Relaxed structures from a DFT study of MoO2Cl2 adsorbed on bare rutile TiO2(110)

They can include metastable forms and reference structures, such as a clean host or a free molecule. Learned potentials proposed many of the starting structures, and made any amorphous part.

A slab (Cl2H12MoO80Ti36), relaxed in r2SCAN+rVV10 with the first 54 atoms held:
131
Lattice="10.9719 0 0 3.3121 10.4601 0 0 0 31" pbc="T T F"
H 0.693 0.504 5
H 3.074 2.247 5
H 5.455 3.991 5
H 7.835 5.734 5
H 10.216 7.477 5
H 12.597 9.221 5
H 6.201 1.511 5.433
O 2.484 1.582 5.391
O 4.865 3.325 5.391
H 8.581 3.255 5.433
H 10.962 4.998 5.433
O 7.245 5.068 5.391
H 2.371 6.741 5.433
O 9.626 6.812 5.391
H 4.751 8.485 5.433
O 12.007 8.555 5.391
H 7.132 10.228 5.433
O 3.415 10.299 5.391
O 6.676 0.872 6.001
O 9.057 2.615 6.001
O 11.438 4.358 6.001
O 2.846 6.102 6.001
O 5.227 7.845 6.001
O 7.608 9.588 6.001
Ti 0 0 7.27
Ti 5.486 0 7.27
O 9.032 0.152 7.27
O 4.321 1.591 7.27
Ti 2.381 1.743 7.27
Ti 7.867 1.743 7.27
O 11.413 1.895 7.27
O 6.701 3.335 7.27
Ti 4.761 3.487 7.27
Ti 10.247 3.487 7.27
O 2.821 3.639 7.27
O 9.082 5.078 7.27
Ti 1.656 5.23 7.27
Ti 7.142 5.23 7.27
O 5.202 5.382 7.27
O 11.463 6.821 7.27
Ti 4.037 6.973 7.27
Ti 9.523 6.973 7.27
O 7.583 7.125 7.27
O 2.871 8.565 7.27
Ti 6.417 8.717 7.27
Ti 11.903 8.717 7.27
O 9.963 8.869 7.27
O 5.252 10.308 7.27
O 6.676 0.872 8.538
O 9.057 2.615 8.538
O 11.438 4.358 8.538
O 2.846 6.102 8.538
O 5.227 7.845 8.538
O 7.608 9.588 8.538
O 2.405 1.72 9.295
O 4.802 3.477 9.297
O 7.166 5.215 9.316
O 9.536 6.943 9.299
O 11.933 8.697 9.296
O 3.341 10.436 9.307
Ti 3.63 2.626 10.414
Ti 10.704 7.801 10.417
O 8.644 0.685 10.518
Ti 1.232 0.849 10.471
O 11.031 2.434 10.519
O 2.428 4.181 10.52
O 9.575 9.415 10.517
Ti 13.118 9.555 10.472
Ti 6.693 0.849 10.573
O 4.753 1.026 10.563
O 7.125 2.751 10.573
Ti 11.464 4.342 10.598
Ti 6.038 4.378 10.573
O 9.52 4.505 10.573
O 4.805 5.929 10.553
Ti 8.305 6.038 10.573
O 11.882 6.246 10.565
O 7.193 7.678 10.555
O 3.293 7.996 10.575
O 5.679 9.743 10.576
Ti 9.091 2.583 10.667
Ti 2.874 6.08 10.685
Ti 5.255 7.819 10.689
Ti 7.633 9.563 10.692
O 2.392 1.738 11.837
O 4.731 3.494 11.819
O 7.159 5.223 11.849
O 9.538 7.012 11.825
O 11.919 8.713 11.84
O 3.326 10.456 11.845
O 6.727 0.796 12.501
O 9.123 2.543 12.512
O 11.492 4.298 12.512
O 2.873 6.061 12.54
O 5.258 7.817 12.544
O 7.654 9.561 12.545
Ti 2.412 1.723 13.626
Ti 4.79 3.47 13.611
Ti 9.539 6.955 13.617
Ti 11.929 8.685 13.63
Ti 3.337 10.442 13.644
Ti 7.808 1.63 13.799
O 6.674 3.273 13.757
O 9.161 5.097 13.787
O 4.313 1.599 13.927
Ti 10.377 3.528 13.857
O 11.47 6.839 13.93
O 9.09 0.113 13.966
O 11.447 1.835 13.979
O 2.863 3.569 13.972
Ti 1.723 5.226 14.014
O 5.248 5.293 13.996
Ti 4.079 6.953 14.019
O 7.663 7.063 13.998
O 2.871 8.584 13.959
Ti 6.44 8.683 14.021
O 10.031 8.82 13.982
O 5.249 10.323 13.954
Ti 8.799 10.412 14.024
Ti 7.196 5.162 14.056
O 6.706 0.911 15.029
O 11.44 4.34 15.043
O 8.979 2.738 15.112
O 2.875 6.089 15.089
O 5.26 7.816 15.088
O 7.626 9.57 15.094
O 7.478 4.741 15.801
Mo 8.284 3.332 16.783
Cl 8.814 1.21 17.56
O 9.421 4.199 17.619
Cl 6.343 3.223 17.983

A slab (Cl2H12MoO80Ti36), relaxed in r2SCAN+rVV10 with the first 54 atoms held:
131
Lattice="10.9719 0 0 3.3121 10.4601 0 0 0 31" pbc="T T F"
H 0.693 0.504 5
H 3.074 2.247 5
H 5.455 3.991 5
H 7.835 5.734 5
H 10.216 7.477 5
H 12.597 9.221 5
H 6.201 1.511 5.433
O 2.484 1.582 5.391
O 4.865 3.325 5.391
H 8.581 3.255 5.433
H 10.962 4.998 5.433
O 7.245 5.068 5.391
H 2.371 6.741 5.433
O 9.626 6.812 5.391
H 4.751 8.485 5.433
O 12.007 8.555 5.391
H 7.132 10.228 5.433
O 3.415 10.299 5.391
O 6.676 0.872 6.001
O 9.057 2.615 6.001
O 11.438 4.358 6.001
O 2.846 6.102 6.001
O 5.227 7.845 6.001
O 7.608 9.588 6.001
Ti 0 0 7.27
Ti 5.486 0 7.27
O 9.032 0.152 7.27
O 4.321 1.591 7.27
Ti 2.381 1.743 7.27
Ti 7.867 1.743 7.27
O 11.413 1.895 7.27
O 6.701 3.335 7.27
Ti 4.761 3.487 7.27
Ti 10.247 3.487 7.27
O 2.821 3.639 7.27
O 9.082 5.078 7.27
Ti 1.656 5.23 7.27
Ti 7.142 5.23 7.27
O 5.202 5.382 7.27
O 11.463 6.821 7.27
Ti 4.037 6.973 7.27
Ti 9.523 6.973 7.27
O 7.583 7.125 7.27
O 2.871 8.565 7.27
Ti 6.417 8.717 7.27
Ti 11.903 8.717 7.27
O 9.963 8.869 7.27
O 5.252 10.308 7.27
O 6.676 0.872 8.538
O 9.057 2.615 8.538
O 11.438 4.358 8.538
O 2.846 6.102 8.538
O 5.227 7.845 8.538
O 7.608 9.588 8.538
O 2.396 1.726 9.296
O 4.794 3.487 9.296
O 7.16 5.222 9.313
O 9.528 6.953 9.297
O 11.93 8.709 9.296
O 3.334 10.446 9.312
Ti 3.619 2.635 10.407
Ti 10.696 7.817 10.407
O 8.639 0.692 10.537
Ti 1.214 0.86 10.485
O 4.752 1.03 10.545
O 11.027 2.441 10.537
O 2.424 4.184 10.533
O 11.878 6.249 10.545
O 9.574 9.42 10.533
Ti 13.115 9.574 10.485
Ti 6.682 0.867 10.572
O 7.123 2.757 10.557
Ti 6.029 4.399 10.577
Ti 11.451 4.359 10.572
O 9.517 4.509 10.557
O 4.798 5.932 10.562
Ti 8.287 6.053 10.577
O 7.191 7.685 10.562
O 3.288 8.001 10.567
O 5.674 9.748 10.566
Ti 9.077 2.598 10.676
Ti 2.864 6.09 10.686
Ti 5.242 7.836 10.683
Ti 7.623 9.576 10.686
O 2.406 1.74 11.83
O 4.758 3.471 11.829
O 7.158 5.223 11.843
O 9.552 6.982 11.829
O 11.912 8.702 11.829
O 3.325 10.456 11.86
O 6.696 0.852 12.509
O 9.083 2.591 12.524
O 11.462 4.341 12.508
O 2.846 6.081 12.537
O 5.238 7.841 12.534
O 7.638 9.59 12.537
Ti 2.409 1.732 13.615
Ti 4.781 3.486 13.618
Ti 9.53 6.963 13.618
Ti 11.918 8.696 13.615
Ti 0.01 0 13.685
Ti 7.764 1.666 13.822
Ti 10.364 3.569 13.821
O 9.056 0.113 13.916
O 4.313 1.616 13.948
O 11.455 1.869 13.916
O 6.697 3.33 13.893
O 9.099 5.09 13.893
O 5.226 5.323 13.929
O 11.453 6.845 13.948
O 7.644 7.093 13.929
O 2.852 8.588 13.936
O 5.248 10.342 13.936
O 2.871 3.592 13.951
Ti 1.713 5.245 14.019
Ti 4.062 6.975 14.005
Ti 6.421 8.702 14.005
O 10.005 8.816 13.951
Ti 8.778 10.419 14.019
Ti 7.161 5.217 14.132
O 6.714 0.868 15.035
O 11.441 4.329 15.034
O 9.098 2.571 15.147
O 2.873 6.101 15.088
O 5.243 7.835 15.076
O 7.612 9.571 15.088
Cl 7.204 5.158 16.35
Cl 10.919 0.087 16.564
Mo 9.559 1.942 16.841
O 8.197 1.517 17.72
O 10.374 3.113 17.72

A slab (Cl2H12MoO80Ti36), relaxed in r2SCAN+rVV10 with the first 54 atoms held:
131
Lattice="10.9719 0 0 3.3121 10.4601 0 0 0 31" pbc="T T F"
H 0.693 0.504 5
H 3.074 2.247 5
H 5.455 3.991 5
H 7.835 5.734 5
H 10.216 7.477 5
H 12.597 9.221 5
H 6.201 1.511 5.433
O 2.484 1.582 5.391
O 4.865 3.325 5.391
H 8.581 3.255 5.433
H 10.962 4.998 5.433
O 7.245 5.068 5.391
H 2.371 6.741 5.433
O 9.626 6.812 5.391
H 4.751 8.485 5.433
O 12.007 8.555 5.391
H 7.132 10.228 5.433
O 3.415 10.299 5.391
O 6.676 0.872 6.001
O 9.057 2.615 6.001
O 11.438 4.358 6.001
O 2.846 6.102 6.001
O 5.227 7.845 6.001
O 7.608 9.588 6.001
Ti 0 0 7.27
Ti 5.486 0 7.27
O 9.032 0.152 7.27
O 4.321 1.591 7.27
Ti 2.381 1.743 7.27
Ti 7.867 1.743 7.27
O 11.413 1.895 7.27
O 6.701 3.335 7.27
Ti 4.761 3.487 7.27
Ti 10.247 3.487 7.27
O 2.821 3.639 7.27
O 9.082 5.078 7.27
Ti 1.656 5.23 7.27
Ti 7.142 5.23 7.27
O 5.202 5.382 7.27
O 11.463 6.821 7.27
Ti 4.037 6.973 7.27
Ti 9.523 6.973 7.27
O 7.583 7.125 7.27
O 2.871 8.565 7.27
Ti 6.417 8.717 7.27
Ti 11.903 8.717 7.27
O 9.963 8.869 7.27
O 5.252 10.308 7.27
O 6.676 0.872 8.538
O 9.057 2.615 8.538
O 11.438 4.358 8.538
O 2.846 6.102 8.538
O 5.227 7.845 8.538
O 7.608 9.588 8.538
O 2.403 1.732 9.304
O 4.78 3.474 9.304
O 7.167 5.222 9.304
O 9.55 6.966 9.313
O 11.917 8.7 9.313
O 3.327 10.445 9.304
Ti 1.218 0.837 10.454
O 11.024 2.436 10.545
Ti 3.604 2.587 10.467
O 2.433 4.178 10.546
Ti 5.994 4.334 10.454
O 4.814 5.923 10.545
Ti 8.381 6.085 10.473
Ti 10.747 7.816 10.506
Ti 13.113 9.549 10.473
O 8.641 0.693 10.553
O 4.739 1.031 10.558
O 7.122 2.775 10.556
O 9.502 4.514 10.565
O 11.883 6.257 10.574
O 7.194 7.668 10.553
O 3.292 8.001 10.565
O 9.573 9.412 10.563
O 5.668 9.745 10.556
Ti 6.703 0.848 10.68
Ti 9.085 2.589 10.684
Ti 11.465 4.33 10.679
Ti 2.877 6.075 10.679
Ti 5.255 7.818 10.684
Ti 7.633 9.565 10.68
O 0.022 0.003 11.835
O 2.396 1.736 11.844
O 4.776 3.479 11.844
O 7.145 5.219 11.836
O 9.528 6.959 11.851
O 11.928 8.716 11.851
O 6.687 0.877 12.527
O 9.078 2.596 12.531
O 11.466 4.32 12.526
O 2.884 6.07 12.526
O 5.248 7.825 12.531
O 7.609 9.587 12.527
Ti 2.399 1.731 13.635
Ti 4.779 3.475 13.635
Ti 7.155 5.218 13.626
Ti 3.332 10.453 13.626
Ti 9.533 6.955 13.679
Ti 11.93 8.711 13.679
O 9.095 0.119 13.932
O 9.053 5.085 13.923
O 11.46 6.837 13.876
O 7.607 7.064 13.933
O 2.885 8.603 13.923
O 10.002 8.827 13.883
O 4.31 1.618 13.971
Ti 7.886 1.735 14.01
O 11.469 1.85 13.977
O 6.683 3.356 13.968
Ti 10.268 3.474 14.01
O 2.869 3.585 13.981
Ti 1.68 5.213 13.989
O 5.24 5.324 13.977
Ti 4.057 6.961 14.01
Ti 6.434 8.707 14.01
O 5.249 10.34 13.968
Ti 8.815 10.453 13.991
O 6.71 0.825 15.077
O 9.074 2.605 15.08
O 11.438 4.383 15.076
O 2.834 6.117 15.076
O 5.243 7.835 15.08
O 7.653 9.551 15.077
O 9.64 7.017 15.991
O 11.839 8.628 15.991
Mo 10.742 7.819 16.994
Cl 11.828 6.338 18.24
Cl 9.661 9.296 18.247

A slab (Cl2H12MoO80Ti36), relaxed in r2SCAN+rVV10 with the first 54 atoms held:
131
Lattice="10.9719 0 0 3.3121 10.4601 0 0 0 31" pbc="T T F"
H 0.693 0.504 5
H 3.074 2.247 5
H 5.455 3.991 5
H 7.835 5.734 5
H 10.216 7.477 5
H 12.597 9.221 5
H 6.201 1.511 5.433
O 2.484 1.582 5.391
O 4.865 3.325 5.391
H 8.581 3.255 5.433
H 10.962 4.998 5.433
O 7.245 5.068 5.391
H 2.371 6.741 5.433
O 9.626 6.812 5.391
H 4.751 8.485 5.433
O 12.007 8.555 5.391
H 7.132 10.228 5.433
O 3.415 10.299 5.391
O 6.676 0.872 6.001
O 9.057 2.615 6.001
O 11.438 4.358 6.001
O 2.846 6.102 6.001
O 5.227 7.845 6.001
O 7.608 9.588 6.001
Ti 0 0 7.27
Ti 5.486 0 7.27
O 9.032 0.152 7.27
O 4.321 1.591 7.27
Ti 2.381 1.743 7.27
Ti 7.867 1.743 7.27
O 11.413 1.895 7.27
O 6.701 3.335 7.27
Ti 4.761 3.487 7.27
Ti 10.247 3.487 7.27
O 2.821 3.639 7.27
O 9.082 5.078 7.27
Ti 1.656 5.23 7.27
Ti 7.142 5.23 7.27
O 5.202 5.382 7.27
O 11.463 6.821 7.27
Ti 4.037 6.973 7.27
Ti 9.523 6.973 7.27
O 7.583 7.125 7.27
O 2.871 8.565 7.27
Ti 6.417 8.717 7.27
Ti 11.903 8.717 7.27
O 9.963 8.869 7.27
O 5.252 10.308 7.27
O 6.676 0.872 8.538
O 9.057 2.615 8.538
O 11.438 4.358 8.538
O 2.846 6.102 8.538
O 5.227 7.845 8.538
O 7.608 9.588 8.538
O 2.388 1.72 9.297
O 4.787 3.48 9.296
O 7.159 5.222 9.312
O 9.537 6.958 9.296
O 11.938 8.714 9.296
O 3.335 10.446 9.313
Ti 3.565 2.571 10.407
Ti 10.77 7.853 10.407
O 8.627 0.702 10.544
O 4.748 1.027 10.545
O 11.021 2.454 10.545
O 7.118 2.77 10.55
O 2.42 4.181 10.533
Ti 5.967 4.351 10.485
O 9.504 4.519 10.549
Ti 8.354 6.093 10.485
O 11.883 6.251 10.546
O 9.579 9.422 10.532
Ti 1.152 0.813 10.577
Ti 6.697 0.848 10.571
Ti 11.466 4.341 10.571
O 4.81 5.922 10.555
O 7.196 7.67 10.555
O 3.293 7.986 10.573
Ti 13.181 9.615 10.577
O 5.688 9.738 10.573
Ti 9.067 2.61 10.675
Ti 2.863 6.092 10.686
Ti 5.246 7.832 10.683
Ti 7.621 9.575 10.686
O 2.413 1.747 11.829
O 4.765 3.478 11.83
O 9.543 6.977 11.83
O 11.904 8.697 11.829
O 3.328 10.453 11.842
O 7.159 5.221 11.859
O 6.69 0.86 12.509
O 9.068 2.611 12.524
O 11.454 4.35 12.509
O 2.854 6.072 12.537
O 5.252 7.821 12.534
O 7.645 9.58 12.537
Ti 2.394 1.724 13.618
Ti 4.767 3.478 13.615
Ti 9.542 6.974 13.615
Ti 11.93 8.707 13.618
Ti 7.168 5.208 13.685
Ti 7.785 1.637 13.821
Ti 10.384 3.541 13.822
O 9.05 0.118 13.899
O 4.306 1.615 13.945
O 11.452 1.876 13.899
O 6.694 3.339 13.91
O 9.092 5.094 13.91
O 5.241 5.325 13.941
O 11.456 6.851 13.945
O 7.637 7.08 13.941
O 2.845 8.574 13.925
O 5.263 10.344 13.924
O 2.864 3.591 13.954
Ti 1.709 5.249 14.019
Ti 4.069 6.965 14.005
Ti 6.427 8.692 14.005
O 10.008 8.822 13.954
Ti 8.775 10.423 14.018
Ti 3.33 10.449 14.135
O 6.705 0.88 15.034
O 11.431 4.342 15.035
O 9.048 2.638 15.148
O 2.874 6.098 15.088
O 5.243 7.835 15.076
O 7.614 9.569 15.088
Cl 10.951 0.042 16.352
Cl 7.23 5.12 16.565
Mo 8.589 3.266 16.842
O 7.778 2.093 17.722
O 9.953 3.691 17.719

A slab (Cl2H12MoO80Ti36), relaxed in r2SCAN+rVV10 with the first 54 atoms held:
131
Lattice="10.9719 0 0 3.3121 10.4601 0 0 0 31" pbc="T T F"
H 0.693 0.504 5
H 3.074 2.247 5
H 5.455 3.991 5
H 7.835 5.734 5
H 10.216 7.477 5
H 12.597 9.221 5
H 6.201 1.511 5.433
O 2.484 1.582 5.391
O 4.865 3.325 5.391
H 8.581 3.255 5.433
H 10.962 4.998 5.433
O 7.245 5.068 5.391
H 2.371 6.741 5.433
O 9.626 6.812 5.391
H 4.751 8.485 5.433
O 12.007 8.555 5.391
H 7.132 10.228 5.433
O 3.415 10.299 5.391
O 6.676 0.872 6.001
O 9.057 2.615 6.001
O 11.438 4.358 6.001
O 2.846 6.102 6.001
O 5.227 7.845 6.001
O 7.608 9.588 6.001
Ti 0 0 7.27
Ti 5.486 0 7.27
O 9.032 0.152 7.27
O 4.321 1.591 7.27
Ti 2.381 1.743 7.27
Ti 7.867 1.743 7.27
O 11.413 1.895 7.27
O 6.701 3.335 7.27
Ti 4.761 3.487 7.27
Ti 10.247 3.487 7.27
O 2.821 3.639 7.27
O 9.082 5.078 7.27
Ti 1.656 5.23 7.27
Ti 7.142 5.23 7.27
O 5.202 5.382 7.27
O 11.463 6.821 7.27
Ti 4.037 6.973 7.27
Ti 9.523 6.973 7.27
O 7.583 7.125 7.27
O 2.871 8.565 7.27
Ti 6.417 8.717 7.27
Ti 11.903 8.717 7.27
O 9.963 8.869 7.27
O 5.252 10.308 7.27
O 6.676 0.872 8.538
O 9.057 2.615 8.538
O 11.438 4.358 8.538
O 2.846 6.102 8.538
O 5.227 7.845 8.538
O 7.608 9.588 8.538
O 0.032 0.003 9.294
O 2.399 1.735 9.318
O 4.764 3.469 9.295
O 7.175 5.234 9.291
O 9.54 6.968 9.312
O 11.906 8.697 9.292
Ti 5.987 4.371 10.387
Ti 13.089 9.571 10.387
O 8.641 0.707 10.531
Ti 1.231 0.873 10.521
O 11.014 2.442 10.55
Ti 3.577 2.588 10.522
Ti 9.058 2.613 10.542
O 7.131 2.773 10.532
O 4.801 5.93 10.533
Ti 2.86 6.105 10.547
O 3.288 7.993 10.533
O 4.744 1.031 10.567
O 2.431 4.192 10.551
O 9.504 4.501 10.552
Ti 8.404 6.146 10.576
O 11.896 6.253 10.553
O 7.176 7.677 10.563
Ti 10.668 7.801 10.576
O 9.571 9.431 10.563
O 5.669 9.743 10.565
Ti 6.691 0.861 10.689
Ti 11.455 4.346 10.676
Ti 5.241 7.838 10.688
Ti 7.622 9.58 10.681
O 4.802 3.488 11.819
O 7.142 5.21 11.824
O 9.539 6.966 11.842
O 11.935 8.723 11.825
O 3.314 10.431 11.819
O 2.396 1.733 11.873
O 6.702 0.878 12.54
O 9.045 2.603 12.5
O 11.447 4.355 12.538
O 2.87 6.117 12.504
O 5.224 7.835 12.54
O 7.618 9.586 12.534
Ti 4.775 3.502 13.602
Ti 7.163 5.227 13.61
Ti 11.911 8.706 13.611
Ti 14.279 10.457 13.601
Ti 2.421 1.704 13.793
Ti 10.128 3.39 13.766
O 2.875 3.647 13.845
Ti 1.796 5.327 13.782
O 9.061 0.102 13.941
O 4.324 1.636 13.927
O 11.397 1.855 13.852
O 9.087 5.076 13.9
O 5.254 5.35 13.938
O 11.476 6.827 13.901
O 7.607 7.068 13.927
O 10.023 8.837 13.928
O 5.22 10.33 13.935
Ti 7.829 1.716 14.025
O 6.691 3.369 13.956
Ti 4.089 7.01 14.025
O 2.854 8.594 13.956
Ti 6.453 8.705 14.004
Ti 8.81 10.434 14.004
Ti 9.549 6.95 14.132
O 9.094 2.616 15.024
O 2.85 6.077 15.027
O 6.674 0.856 15.095
O 5.257 7.852 15.095
O 7.621 9.584 15.074
O 11.527 4.248 15.209
O 2.223 1.988 15.864
Cl 9.575 6.91 16.354
Mo 1.242 3.259 16.564
O 2.255 4.222 17.479
Cl 10.659 2.385 17.914
